Tetragonal La2NiGa4Ge2 from first principles

La2NiGa4Ge2 was derived from La2NiAl4Ge2 (I4/mmm; itself a constructed crystal) by replacing Al by Ga.

We optimised the atoms and lattice with plane-wave r2SCAN in VASP, keeping the symmetry. For comparison we relaxed it with PBEsol (VASP), the machine-learned potential MACE-MPA-0 and vdW-DF2 (VASP).

Computing times, on virtual CPUs of a shared Intel Xeon server
Method | k-points | One run
r2SCAN (VASP) | 7×7×7 | 2.2 min on 16 CPUs
PBEsol (VASP) | 7×7×7 | 2.6 min on 6 CPUs
vdW-DF2 (VASP) | 7×7×7 | 3.7 min on 6 CPUs
MACE-MPA-0 | n/a | under 1 s on 1 CPU
One run is the wall time to compute the 9-atom cell from scratch, at fixed geometry with those k-points, plus any analysis of its bands, orbitals and charges, which differs between methods.

The properties listed below are for a state with no moment on Ni. vdW-DF2 is the second nonlocal van der Waals functional, made for molecules. The density of states is a broadened average over interpolated bands, and can be 20% or more from the value at the Fermi level itself.

The crystal is tetragonal (I4/mmm). Its primitive cell in extended XYZ format, in Å:
9
Lattice="0 -4.3354 0 0 0 -4.3354 9.8124 -2.1677 2.1677" pbc="T T T"
Ga 8.545 -4.335 -2.168
Ga 1.267 -2.168 0
Ga 8.545 -2.168 0
Ga 1.267 -4.335 -2.168
Ni 0 0 0
Ge 3.113 -2.168 -2.168
Ge 6.699 -4.335 0
La 6.309 -2.168 -2.168
La 3.504 -4.335 0

Method | Formation energy (eV/atom) | Volume per atom (Å³) | Bulk modulus (GPa) | Density of states at E_F (states/eV per atom)
r2SCAN | −0.620 | 20.49 | n/a | 0.46
PBEsol | −0.619 | 19.92 | n/a | 0.47
MACE-MPA-0 | −0.582 | 21.14 | 65 | n/a
vdW-DF2 | −0.467 | 23.56 | n/a | 0.54

It has no band gap in r2SCAN.

At 0 K, MACE-MPA-0 finds no imaginary vibration in a supercell of 36 atoms.